Relaxed surfaces of Pd5SnSi (P4/mmm)

Miller indices refer to the conventional cell with roughly a = 4.0 Å, c = 6.9 Å. A slab's termination, or an adsorbate's site, needn't be the most stable one. Unless it was free, the lattice is the bulk crystal's, which may come from another functional.

A (001) slab with O added as an adsorbate (1 O, 20 Pd, 4 Si and 4 Sn atoms), relaxed in RPBE with the first 20 atoms held:
29
Lattice="5.7083 0 0 0 5.7083 0 0 0 26.3239" pbc="T T F"
Pd 1.851 1.003 6.058
Pd 4.705 1.851 6.058
Pd 1.003 3.857 6.058
Pd 3.857 4.705 6.058
Si 0 0 7.273
Si 2.854 2.854 7.273
Pd 4.04 1.186 8.714
Pd 1.186 1.668 8.714
Pd 4.522 4.04 8.714
Pd 1.668 4.522 8.714
Pd 0 0 10.862
Sn 2.854 0 10.862
Sn 0 2.854 10.862
Pd 2.854 2.854 10.862
Pd 1.427 1.427 12.962
Pd 4.281 1.427 12.962
Pd 1.427 4.281 12.962
Pd 4.281 4.281 12.962
Si 0 0 14.398
Si 2.854 2.854 14.398
Pd 1.425 1.429 15.834
Pd 4.284 4.278 15.752
Pd 4.28 1.424 15.874
Pd 1.43 4.283 15.874
Sn 2.668 0.186 17.978
Sn 0.188 2.666 17.98
Pd 3.127 3.126 17.956
Pd 5.437 5.435 17.956
O 1.429 1.425 19.192

A (001) slab with O added as an adsorbate (1 O, 20 Pd, 4 Si and 4 Sn atoms), relaxed in RPBE with the first 18 atoms held:
29
Lattice="5.7083 0 0 0 5.7083 0 0 0 26.3239" pbc="T T F"
Pd 0 0 5.835
Pd 2.854 2.854 5.835
Sn 2.854 0 5.953
Sn 0 2.854 5.953
Pd 1.427 1.427 7.98
Pd 4.281 1.427 7.98
Pd 1.427 4.281 7.98
Pd 4.281 4.281 7.98
Si 0 0 9.426
Si 2.854 2.854 9.426
Pd 1.427 1.427 10.862
Pd 4.281 1.427 10.862
Pd 1.427 4.281 10.862
Pd 4.281 4.281 10.862
Pd 0 0 12.962
Sn 2.854 0 12.962
Sn 0 2.854 12.962
Pd 2.854 2.854 12.962
Pd 4.007 1.13 15.138
Pd 1.13 1.701 15.138
Pd 4.578 4.007 15.138
Pd 1.701 4.578 15.138
Si 0 0 16.514
Si 2.854 2.854 16.468
Pd 2.008 1.062 17.743
Pd 4.646 2.008 17.743
Pd 1.062 3.701 17.743
Pd 3.701 4.646 17.743
O 0 0 18.232

A (001) slab (20 Pd, 4 Si and 4 Sn atoms), relaxed in RPBE with the first 20 atoms held:
28
Lattice="5.7083 0 0 0 5.7083 0 0 0 26.3239" pbc="T T F"
Pd 1.851 1.003 6.058
Pd 4.705 1.851 6.058
Pd 1.003 3.857 6.058
Pd 3.857 4.705 6.058
Si 0 0 7.273
Si 2.854 2.854 7.273
Pd 4.04 1.186 8.714
Pd 1.186 1.668 8.714
Pd 4.522 4.04 8.714
Pd 1.668 4.522 8.714
Pd 0 0 10.862
Sn 2.854 0 10.862
Sn 0 2.854 10.862
Pd 2.854 2.854 10.862
Pd 1.427 1.427 12.962
Pd 4.281 1.427 12.962
Pd 1.427 4.281 12.962
Pd 4.281 4.281 12.962
Si 0 0 14.398
Si 2.854 2.854 14.398
Pd 1.428 1.425 15.841
Pd 4.281 1.427 15.843
Pd 1.426 4.279 15.843
Pd 4.281 4.281 15.844
Sn 5.704 2.855 17.872
Sn 2.857 5.701 17.872
Pd 0.007 0.004 17.984
Pd 2.846 2.843 17.984

A (001) slab with CO added as an adsorbate (1 C, 1 O, 20 Pd, 4 Si and 4 Sn atoms), relaxed in RPBE with the first 18 atoms held:
30
Lattice="5.7083 0 0 0 5.7083 0 0 0 26.3239" pbc="T T F"
Pd 0 0 5.835
Pd 2.854 2.854 5.835
Sn 2.854 0 5.953
Sn 0 2.854 5.953
Pd 1.427 1.427 7.98
Pd 4.281 1.427 7.98
Pd 1.427 4.281 7.98
Pd 4.281 4.281 7.98
Si 0 0 9.426
Si 2.854 2.854 9.426
Pd 1.427 1.427 10.862
Pd 4.281 1.427 10.862
Pd 1.427 4.281 10.862
Pd 4.281 4.281 10.862
Pd 0 0 12.962
Sn 2.854 0 12.962
Sn 0 2.854 12.962
Pd 2.854 2.854 12.962
Pd 1.128 1.727 15.109
Pd 4.561 4.002 15.114
Pd 3.996 1.123 15.167
Pd 1.732 4.567 15.167
Si 2.878 2.838 16.526
Si 0.016 5.685 16.526
Pd 1.985 0.87 17.633
Pd 4.762 1.838 17.8
Pd 1.016 3.801 17.8
Pd 3.982 4.581 17.924
C 5.217 3.346 19.256
O 5.201 3.361 20.434

A (001) slab with CO added as an adsorbate (1 C, 1 O, 20 Pd, 4 Si and 4 Sn atoms), relaxed in RPBE with the first 18 atoms held:
30
Lattice="5.7083 0 0 0 5.7083 0 0 0 26.3239" pbc="T T F"
Pd 0 0 5.835
Pd 2.854 2.854 5.835
Sn 2.854 0 5.953
Sn 0 2.854 5.953
Pd 1.427 1.427 7.98
Pd 4.281 1.427 7.98
Pd 1.427 4.281 7.98
Pd 4.281 4.281 7.98
Si 0 0 9.426
Si 2.854 2.854 9.426
Pd 1.427 1.427 10.862
Pd 4.281 1.427 10.862
Pd 1.427 4.281 10.862
Pd 4.281 4.281 10.862
Pd 0 0 12.962
Sn 2.854 0 12.962
Sn 0 2.854 12.962
Pd 2.854 2.854 12.962
Pd 3.993 1.135 15.097
Pd 1.715 4.565 15.098
Pd 1.134 1.715 15.182
Pd 4.573 3.984 15.183
Si 2.854 2.848 16.532
Si 5.708 5.703 16.532
Pd 4.723 1.864 17.732
Pd 0.982 3.831 17.729
Pd 1.893 0.954 17.813
Pd 3.814 4.741 17.812
C 2.856 5.702 19.391
O 2.854 5.702 20.56

A (001) slab with CO added as an adsorbate (1 C, 1 O, 20 Pd, 4 Si and 4 Sn atoms), relaxed in RPBE with the first 20 atoms held:
30
Lattice="5.7083 0 0 0 5.7083 0 0 0 26.3239" pbc="T T F"
Pd 1.851 1.003 6.058
Pd 4.705 1.851 6.058
Pd 1.003 3.857 6.058
Pd 3.857 4.705 6.058
Si 0 0 7.273
Si 2.854 2.854 7.273
Pd 4.04 1.186 8.714
Pd 1.186 1.668 8.714
Pd 4.522 4.04 8.714
Pd 1.668 4.522 8.714
Pd 0 0 10.862
Sn 2.854 0 10.862
Sn 0 2.854 10.862
Pd 2.854 2.854 10.862
Pd 1.427 1.427 12.962
Pd 4.281 1.427 12.962
Pd 1.427 4.281 12.962
Pd 4.281 4.281 12.962
Si 0 0 14.398
Si 2.854 2.854 14.398
Pd 1.438 1.435 15.842
Pd 4.274 1.438 15.842
Pd 1.435 4.27 15.842
Pd 4.27 4.273 15.842
Sn 2.854 0 17.841
Sn 0 2.854 17.841
Pd 0 0 17.933
Pd 2.855 2.855 18.195
C 2.853 2.854 20.144
O 2.852 2.854 21.297
